Relaxed structures from a DFT study of one Al atom on free-standing monolayer 1H-WS2 with two neighbouring empty S columns

They can include metastable forms and reference structures, such as a clean host or a free molecule. Learned potentials proposed many of the starting structures, and made any amorphous part.

A slab (AlS50W27, net moment 1 μB), relaxed in r2SCAN+rVV10:
78
Lattice="14.2655 8.2362 0 -14.2655 8.2362 0 0 0 17" pbc="T T F"
S 0.747 4.037 6.747
S -2.331 4.053 6.75
S 2.385 6.841 6.734
S -3.97 6.851 6.743
S -0.793 6.857 6.736
S 5.572 6.86 6.738
S 8.797 6.888 6.736
S -5.568 9.603 6.742
S -2.372 9.614 6.723
S 0.812 9.608 6.723
S 3.977 9.623 6.737
S 7.187 9.618 6.743
S 10.483 9.63 6.748
S -7.132 12.35 6.738
S -3.939 12.359 6.719
S -0.729 12.406 6.7
S 2.33 12.429 6.728
S -2.225 15.138 6.677
S 2.145 1.248 6.8
S -5.533 4.111 6.753
S 3.934 4.063 6.751
S -10.465 6.906 6.792
S -7.184 6.867 6.759
S -8.79 9.594 6.765
S 5.522 12.376 6.759
W -0.516 15.773 8.175
W 3.877 2.249 8.325
W -2.151 2.286 8.315
W 0.589 2.273 8.336
W -7.142 5.034 8.313
W -3.942 5.017 8.308
W -0.784 5.022 8.311
W 2.363 5.003 8.301
W 5.543 5.021 8.297
W -8.787 7.78 8.33
W -5.566 7.772 8.305
W -2.378 7.783 8.295
W 0.8 7.775 8.289
W 3.974 7.778 8.292
W 7.183 7.781 8.292
W 10.445 7.789 8.277
W -7.159 10.52 8.303
W -3.956 10.532 8.287
W -0.77 10.537 8.274
W 2.373 10.548 8.29
W 5.567 10.528 8.301
W 8.796 10.514 8.3
W -5.514 13.278 8.283
W -2.322 13.292 8.254
W 3.901 13.301 8.318
W 0.769 13.399 8.268
W -12.108 7.704 8.366
S 7.147 4.128 9.85
S 5.574 6.864 9.847
S 8.812 6.883 9.832
S -2.363 9.628 9.844
S 0.801 9.615 9.842
S 10.482 9.606 9.837
S -3.918 12.378 9.836
S -0.739 12.411 9.826
S -2.146 15.14 9.813
S 2.209 1.313 9.933
S -5.532 4.101 9.861
S -2.332 4.072 9.874
S 0.767 4.083 9.88
S 3.944 4.097 9.859
S -10.431 6.875 9.899
S -7.164 6.864 9.874
S -3.962 6.859 9.861
S -0.789 6.875 9.859
S 2.384 6.853 9.852
S -8.767 9.613 9.87
S -5.553 9.616 9.854
S 3.967 9.619 9.851
S 7.186 9.607 9.853
S 2.305 12.416 9.857
S 5.524 12.361 9.863
Al -0.369 0.752 10.323

A slab (AlS50W27, net moment 1 μB), relaxed in r2SCAN+rVV10:
78
Lattice="14.2655 8.2362 0 -14.2655 8.2362 0 0 0 17" pbc="T T F"
S 2.208 1.277 6.438
S -2.32 3.993 6.442
S 0.75 3.989 6.427
S -5.528 4.114 6.424
S 3.942 4.088 6.406
S 7.144 4.125 6.403
S -3.944 6.838 6.422
S -0.786 6.832 6.426
S 2.368 6.838 6.418
S -10.437 6.892 6.427
S -7.16 6.869 6.418
S 5.554 6.875 6.41
S 8.776 6.892 6.413
S 12.075 6.972 6.418
S -8.755 9.607 6.406
S -5.536 9.61 6.41
S -2.346 9.63 6.418
S 0.798 9.629 6.424
S 3.949 9.638 6.422
S 7.167 9.626 6.418
S 10.452 9.616 6.427
S -3.91 12.392 6.413
S 5.523 12.376 6.426
S -0.713 12.48 6.426
S 2.297 12.468 6.442
W -2.179 2.161 7.997
W 0.638 2.157 7.985
W 3.921 2.265 7.97
W -7.137 5.038 7.978
W -3.933 4.995 7.985
W -0.777 4.973 7.987
W 2.359 4.983 7.972
W 5.545 5.029 7.961
W 8.746 5.05 7.961
W -12.079 7.714 7.985
W -8.771 7.789 7.972
W -5.547 7.772 7.971
W -2.364 7.777 7.978
W 0.794 7.773 7.978
W 3.957 7.783 7.972
W 7.161 7.788 7.967
W 10.395 7.797 7.979
W -7.139 10.524 7.961
W -3.941 10.545 7.967
W 5.553 10.538 7.978
W 8.776 10.522 7.979
W -0.766 10.575 7.979
W 2.358 10.57 7.985
W -2.317 13.341 7.978
W 3.917 13.314 7.987
W 0.78 13.505 7.997
W -0.733 16.045 8.051
S 2.266 1.31 9.545
S -2.321 4.003 9.538
S 0.765 3.996 9.536
S -5.534 4.112 9.537
S 3.955 4.097 9.522
S 7.144 4.125 9.516
S -3.95 6.848 9.534
S -0.786 6.84 9.537
S 2.374 6.835 9.53
S -10.423 6.903 9.536
S -7.16 6.875 9.53
S 5.557 6.867 9.52
S 8.762 6.88 9.522
S -8.741 9.614 9.522
S -5.541 9.617 9.52
S -2.356 9.634 9.53
S 0.793 9.624 9.537
S 3.955 9.628 9.534
S 7.165 9.616 9.53
S 10.433 9.608 9.537
S -3.927 12.385 9.522
S 5.53 12.373 9.536
S -0.729 12.468 9.536
S 2.305 12.462 9.538
S 11.989 6.922 9.579
Al -13.966 8.391 10.597

A slab (AlS50W27, net moment 1 μB), relaxed in r2SCAN+rVV10:
78
Lattice="14.2655 8.2362 0 -14.2655 8.2362 0 0 0 17" pbc="T T F"
S 0.968 0.643 6.743
S -2.162 15.15 6.706
S -5.544 4.142 6.816
S 7.152 4.141 6.802
S -2.357 4.159 6.806
S 2.381 6.8 6.832
S -10.449 6.91 6.818
S -7.191 6.899 6.824
S -3.976 6.902 6.805
S -0.787 6.873 6.823
S 5.582 6.859 6.805
S 8.834 6.918 6.798
S -8.807 9.62 6.844
S -5.554 9.641 6.802
S -2.356 9.632 6.796
S 0.822 9.591 6.805
S 3.983 9.596 6.803
S 7.191 9.625 6.8
S 10.472 9.681 6.812
S -3.891 12.393 6.785
S -0.701 12.389 6.781
S 2.362 12.391 6.795
S 5.535 12.369 6.812
S 0.716 3.983 6.855
S 3.913 4.034 6.854
W -0.361 15.714 8.186
W 10.489 7.83 8.328
W -5.481 13.306 8.34
W -2.264 13.32 8.326
W 0.332 2.28 8.444
W -2.266 2.443 8.417
W 2.355 4.962 8.407
W 5.555 5.028 8.365
W -7.149 5.051 8.371
W -3.973 5.084 8.378
W -0.808 5.057 8.41
W -12.064 7.562 8.411
W -8.798 7.809 8.392
W -5.569 7.813 8.365
W -2.38 7.811 8.371
W 0.805 7.771 8.38
W 3.984 7.76 8.367
W 7.201 7.792 8.352
W -7.145 10.544 8.361
W -0.756 10.534 8.358
W 2.396 10.522 8.365
W 5.573 10.52 8.361
W 8.776 10.542 8.368
W -3.937 10.562 8.353
W 0.824 13.327 8.36
W 3.926 13.284 8.376
W -10.341 10.496 8.463
S 2.18 1.282 9.826
S -5.555 4.135 9.925
S 7.176 4.153 9.907
S 2.392 6.832 9.934
S -7.17 6.891 9.926
S -3.984 6.915 9.935
S 5.599 6.865 9.915
S 8.852 6.91 9.881
S 0.818 9.61 9.926
S 3.988 9.6 9.923
S 7.184 9.613 9.918
S 10.43 9.634 9.934
S -5.543 9.653 9.916
S -2.362 9.65 9.923
S -3.886 12.415 9.895
S -0.716 12.4 9.92
S 2.359 12.378 9.942
S 5.539 12.354 9.924
S -2.091 15.193 9.884
S 0.732 4.075 9.991
S 3.97 4.098 9.966
S -2.399 4.191 9.987
S -10.396 6.847 9.984
S -0.796 6.907 9.952
S -8.736 9.636 9.966
Al -0.932 0.824 10.294

A slab (AlS50W27, net moment 1 μB), relaxed in r2SCAN+rVV10:
78
Lattice="14.2655 8.2362 0 -14.2655 8.2362 0 0 0 17" pbc="T T F"
S 0.822 0.556 6.831
S -2.347 4.192 6.848
S 8.845 6.925 6.842
S 7.191 9.663 6.846
S 10.441 9.675 6.836
S -0.679 12.382 6.847
S -2.15 15.153 6.8
S 0.776 3.94 6.933
S -5.538 4.176 6.869
S 4.009 4.155 6.859
S -0.75 6.846 6.892
S 2.411 6.797 6.906
S -7.187 6.925 6.901
S -3.947 6.913 6.871
S 5.62 6.913 6.852
S -10.478 6.953 6.885
S -8.692 9.632 6.857
S -5.485 9.641 6.856
S -2.309 9.62 6.869
S 0.847 9.585 6.885
S 3.999 9.613 6.867
S -7.048 12.398 6.851
S -3.85 12.392 6.85
S 2.386 12.389 6.865
S 5.536 12.406 6.88
W 0.146 2.202 8.448
W -2.292 2.445 8.42
W -7.138 5.073 8.434
W -3.961 5.097 8.436
W 5.629 5.09 8.409
W -5.536 7.827 8.431
W -2.342 7.796 8.444
W 4.016 7.779 8.43
W 7.229 7.831 8.399
W 10.471 7.845 8.383
W -0.725 10.532 8.436
W 2.421 10.523 8.437
W 5.583 10.549 8.423
W -7.065 10.555 8.408
W -3.89 10.559 8.418
W 8.781 10.569 8.408
W -5.441 13.321 8.394
W -2.238 13.312 8.408
W 0.839 13.306 8.433
W 3.931 13.321 8.447
W -0.47 15.736 8.378
W 4.16 2.428 8.474
W 2.445 4.949 8.47
W -0.769 5.023 8.46
W -12.175 7.471 8.469
W 0.833 7.756 8.451
W -8.806 7.863 8.451
S 8.856 6.928 9.935
S -5.539 4.152 9.983
S -2.371 4.161 10.031
S 2.427 6.826 9.996
S -10.446 6.932 10.037
S -7.17 6.92 9.976
S -3.958 6.913 10.004
S -0.757 6.864 10.014
S 5.65 6.913 9.972
S -2.324 9.638 9.996
S 0.846 9.598 10
S 4.014 9.612 9.994
S 7.205 9.647 9.971
S -8.64 9.67 10.03
S -5.49 9.66 9.982
S 10.44 9.652 9.965
S -7.029 12.411 9.96
S -3.86 12.411 9.961
S -0.7 12.4 10.009
S 2.377 12.386 10.01
S 5.547 12.387 9.988
S -2.182 15.185 9.965
Al 2.288 2.058 10.095
S 0.798 3.937 10.103
S 4.091 4.213 10.052
S 0.691 0.452 10.2

A slab (AlS50W27, net moment 1 μB), relaxed in r2SCAN+rVV10:
78
Lattice="14.2655 8.2362 0 -14.2655 8.2362 0 0 0 17" pbc="T T F"
S 3.995 4.137 6.327
S -10.425 6.886 6.349
S -8.691 9.609 6.316
S 0.931 0.571 6.357
S 0.752 3.983 6.395
S -5.513 4.142 6.391
S -2.331 4.18 6.378
S 2.417 6.805 6.405
S -7.158 6.897 6.389
S -3.938 6.909 6.379
S -0.747 6.874 6.399
S 5.636 6.891 6.378
S 8.881 6.924 6.401
S -5.487 9.646 6.362
S -2.308 9.635 6.38
S 0.857 9.592 6.393
S 4.021 9.595 6.385
S 7.227 9.633 6.388
S 10.501 9.667 6.413
S -7.05 12.395 6.367
S -3.836 12.408 6.383
S -0.664 12.397 6.366
S 2.406 12.366 6.371
S 5.57 12.363 6.387
S -2.111 15.188 6.373
W 0.254 2.259 7.946
W 2.418 4.935 7.946
W -7.118 5.054 7.941
W 5.601 5.05 7.915
W -12.078 7.452 7.948
W -8.793 7.83 7.92
W -5.535 7.824 7.929
W 4.024 7.759 7.944
W 7.241 7.803 7.942
W -7.094 10.538 7.901
W -0.715 10.537 7.948
W 2.437 10.512 7.95
W 5.605 10.524 7.946
W -10.178 10.589 7.879
W -3.892 10.562 7.933
W -5.439 13.307 7.928
W -2.21 13.326 7.941
W 0.882 13.303 7.944
W 3.964 13.285 7.946
W -0.377 15.749 7.948
W -2.237 2.472 7.99
W -3.953 5.095 7.951
W -0.77 5.054 7.98
W -2.34 7.809 7.951
W 0.842 7.766 7.957
W 10.518 7.832 7.955
W 8.81 10.554 7.955
S 0.773 3.977 9.529
S 4.008 4.077 9.495
S -5.528 4.151 9.508
S 2.43 6.8 9.494
S -10.401 6.902 9.532
S -7.166 6.915 9.47
S -3.96 6.926 9.507
S -0.751 6.896 9.528
S 5.636 6.863 9.493
S 8.868 6.904 9.482
S -8.732 9.644 9.48
S -2.322 9.645 9.507
S 0.857 9.601 9.512
S 4.025 9.591 9.51
S 7.218 9.625 9.506
S 10.465 9.649 9.523
S -5.515 9.656 9.482
S -7.062 12.378 9.467
S -3.848 12.404 9.485
S -0.667 12.399 9.521
S 2.407 12.373 9.523
S 5.572 12.367 9.501
S -2.112 15.176 9.528
S 0.888 0.541 9.575
S -2.367 4.223 9.57
Al -0.977 1.929 10.684

A slab (AlS50W27, net moment 1 μB), relaxed in r2SCAN+rVV10:
78
Lattice="14.2655 8.2362 0 -14.2655 8.2362 0 0 0 17" pbc="T T F"
Al -1.243 1.064 6.642
S -13.201 8.818 6.978
S -2.091 15.156 6.978
S 10.425 9.666 7.103
S 0.768 3.983 7.186
S 3.95 4.041 7.226
S -5.537 4.159 7.183
S -2.376 4.19 7.152
S 2.408 6.8 7.197
S -10.408 6.916 7.193
S -7.17 6.909 7.215
S -3.967 6.91 7.185
S -0.766 6.889 7.167
S 5.604 6.858 7.181
S 8.851 6.903 7.157
S -8.781 9.63 7.24
S -5.535 9.646 7.197
S -2.342 9.635 7.177
S 0.841 9.599 7.18
S 3.998 9.599 7.179
S 7.193 9.626 7.166
S -7.087 12.375 7.192
S -3.871 12.395 7.17
S -0.694 12.381 7.16
S 2.372 12.397 7.171
S 5.551 12.375 7.193
W -0.327 15.673 8.531
W 0.377 2.242 8.737
W -2.258 2.407 8.705
W -0.777 5.05 8.717
W 5.578 5.034 8.746
W -3.956 5.081 8.746
W -2.357 7.805 8.74
W 0.824 7.767 8.741
W 4.004 7.761 8.74
W 7.228 7.794 8.718
W 10.52 7.84 8.666
W -0.741 10.532 8.737
W 2.413 10.525 8.742
W 5.587 10.523 8.736
W 8.793 10.546 8.717
W -3.914 10.568 8.741
W -5.452 13.31 8.721
W -2.246 13.337 8.709
W 0.815 13.322 8.732
W 3.942 2.284 8.844
W 2.378 4.954 8.762
W -7.131 5.055 8.753
W -12.025 7.605 8.77
W -8.779 7.816 8.781
W -5.547 7.817 8.758
W -7.123 10.548 8.758
W 3.938 13.289 8.75
S 2.147 1.292 10.162
S 8.9 6.932 10.238
S 10.477 9.629 10.247
S -1.995 15.276 10.192
S 0.713 4.006 10.311
S -5.524 4.124 10.296
S -2.337 4.148 10.309
S 3.98 4.113 10.349
S 7.201 4.166 10.294
S 2.403 6.821 10.299
S -7.151 6.891 10.314
S -3.95 6.904 10.313
S -0.768 6.874 10.297
S 5.627 6.876 10.289
S -2.338 9.641 10.304
S 0.836 9.602 10.298
S 4.004 9.6 10.299
S 7.216 9.618 10.281
S -5.516 9.658 10.311
S -3.852 12.433 10.282
S -0.713 12.404 10.301
S 2.373 12.381 10.316
S 5.551 12.357 10.301
S -10.397 6.852 10.356
S -8.726 9.645 10.358
